Relaxed surfaces of NbYZr2Fe8 (P-4m2)

Miller indices refer to the conventional cell with roughly a = 5.0 Å, c = 7.1 Å. A slab's termination, or an adsorbate's site, needn't be the most stable one. Unless it was free, the lattice is the bulk crystal's, which may come from another functional.

A (001) slab (16 Fe, 2 Nb, 2 Y and 4 Zr atoms, net moment 31.5 μB), relaxed in r2SCAN+rVV10 with the first 9 atoms held:
24
Lattice="5.0111 0 0 0 5.0111 0 0 0 28.5417" pbc="T T F"
Fe 2.506 1.235 12.039
Fe 2.506 3.776 12.039
Zr 0 2.506 12.927
Fe 1.232 0 13.808
Fe 3.78 0 13.808
Y 2.506 2.506 14.734
Fe 0 1.232 15.659
Fe 0 3.78 15.659
Zr 2.506 0 16.54
Y 2.506 2.506 7.488
Fe 0 1.245 8.663
Fe 0 3.766 8.663
Zr 2.506 0 9.508
Fe 1.259 2.506 10.325
Fe 3.752 2.506 10.325
Nb 0 0 11.213
Fe 1.224 2.506 17.437
Fe 3.787 2.506 17.437
Nb 0 0 18.285
Fe 2.506 1.252 19.115
Fe 2.506 3.759 19.115
Zr 0 2.506 20.055
Fe 1.224 0 20.723
Fe 3.787 0 20.723

A (001) slab (32 Fe, 4 Nb, 4 Y and 8 Zr atoms, net moment 63 μB), relaxed in r2SCAN+rVV10 with the first 22 atoms held:
48
Lattice="5.0111 0 0 0 10.0222 0 0 0 29.4671" pbc="T T F"
Fe 1.235 2.506 12.039
Fe 3.776 2.506 12.039
Fe 1.235 7.517 12.039
Fe 3.776 7.517 12.039
Zr 2.506 0 12.927
Zr 2.506 5.011 12.927
Fe 0 1.232 13.808
Fe 0 3.78 13.808
Fe 0 6.243 13.808
Fe 0 8.791 13.808
Y 2.506 2.506 14.734
Y 2.506 7.517 14.734
Fe 1.232 0 15.659
Fe 3.78 0 15.659
Fe 1.232 5.011 15.659
Fe 3.78 5.011 15.659
Zr 0 2.506 16.54
Zr 0 7.517 16.54
Fe 2.506 1.235 17.428
Fe 2.506 3.776 17.428
Fe 2.506 6.246 17.428
Fe 2.506 8.787 17.428
Y 2.506 7.517 7.534
Fe 1.237 5.051 8.703
Fe 3.774 5.051 8.703
Fe 1.237 9.982 8.703
Fe 3.774 9.982 8.703
Zr 0 2.506 9.376
Zr 0 7.517 9.526
Fe 2.506 1.261 10.339
Fe 2.506 3.75 10.339
Fe 2.506 6.265 10.352
Fe 2.506 8.769 10.352
Nb 0 0.037 11.191
Nb 0 4.974 11.191
Nb 0 0.01 18.263
Nb 0 5.001 18.263
Fe 1.273 2.506 19.13
Fe 3.738 2.506 19.13
Fe 1.24 7.517 19.132
Fe 3.771 7.517 19.132
Zr 2.506 5.122 20.02
Zr 2.506 9.912 20.02
Fe 0 1.214 20.735
Fe 0 3.797 20.735
Fe 0 6.238 20.8
Fe 0 8.795 20.8
Y 2.506 2.506 21.911

A (100) slab (24 Fe, 3 Nb, 3 Y and 6 Zr atoms, net moment 46.5 μB), relaxed in r2SCAN+rVV10 with the first 12 atoms held:
36
Lattice="5.0111 0 0 0 7.0836 0 0 0 29.0627" pbc="T T F"
Fe 0 2.616 12.665
Fe 2.506 6.236 12.661
Nb 0 0 13.896
Zr 2.506 1.735 13.896
Fe 1.232 4.467 13.896
Fe 3.78 4.467 13.896
Fe 0 2.616 15.128
Fe 2.506 6.236 15.131
Fe 1.235 0.847 16.402
Fe 3.776 0.847 16.402
Y 2.506 3.542 16.402
Zr 0 5.349 16.402
Fe 0 2.396 7.744
Fe 2.506 6.326 7.772
Zr 2.506 1.814 8.809
Fe 1.232 4.461 8.855
Fe 3.779 4.461 8.855
Nb 0 7.048 8.967
Fe 0 2.636 10.087
Fe 2.506 6.224 10.112
Fe 1.238 0.855 11.379
Fe 3.773 0.855 11.379
Y 2.506 3.533 11.385
Zr 0 5.34 11.412
Fe 0 2.63 17.668
Fe 2.506 6.224 17.664
Nb 0 0.033 18.839
Zr 2.506 1.771 18.917
Fe 1.243 4.446 18.942
Fe 3.768 4.446 18.942
Fe 2.506 6.169 20.126
Fe 0 2.694 20.152
Fe 1.239 0.833 21.186
Fe 3.772 0.833 21.186
Zr 0 5.471 21.261
Y 2.506 3.426 21.668

A (101) slab (24 Fe, 3 Nb, 3 Y and 6 Zr atoms, net moment 46.6 μB), relaxed in r2SCAN+rVV10 with the first 16 atoms held:
36
Lattice="5.0111 0 0 0 8.6768 0 0 0 27.5311" pbc="T T F"
Fe 2.506 1.484 11.216
Fe 0 5.736 11.203
Zr 0 0.025 11.741
Zr 2.506 4.305 11.699
Fe 1.235 2.133 13.232
Fe 3.776 2.133 13.232
Fe 0 4.314 13.214
Fe 2.506 0.016 13.291
Fe 1.232 6.536 13.277
Fe 3.78 6.536 13.277
Y 2.506 4.333 14.788
Nb 0 8.672 14.788
Fe 0 2.842 15.294
Fe 2.506 7.267 15.307
Zr 2.506 1.411 15.79
Zr 0 5.808 15.832
Zr 0 2.87 7.798
Fe 0 7.221 9.097
Fe 1.182 0.834 9.218
Fe 3.829 0.834 9.218
Fe 2.506 2.897 9.208
Fe 1.204 4.911 9.209
Fe 3.807 4.911 9.209
Y 2.506 7.23 10.516
Nb 0 2.876 10.768
Fe 0 1.417 17.321
Fe 2.506 5.803 17.306
Fe 1.261 7.941 17.323
Fe 3.75 7.941 17.323
Fe 1.231 3.599 17.353
Fe 3.78 3.599 17.353
Nb 0 5.622 18.766
Y 2.506 1.61 19.109
Fe 2.506 4.637 19.313
Fe 0 8.312 19.259
Zr 2.506 7.101 19.769
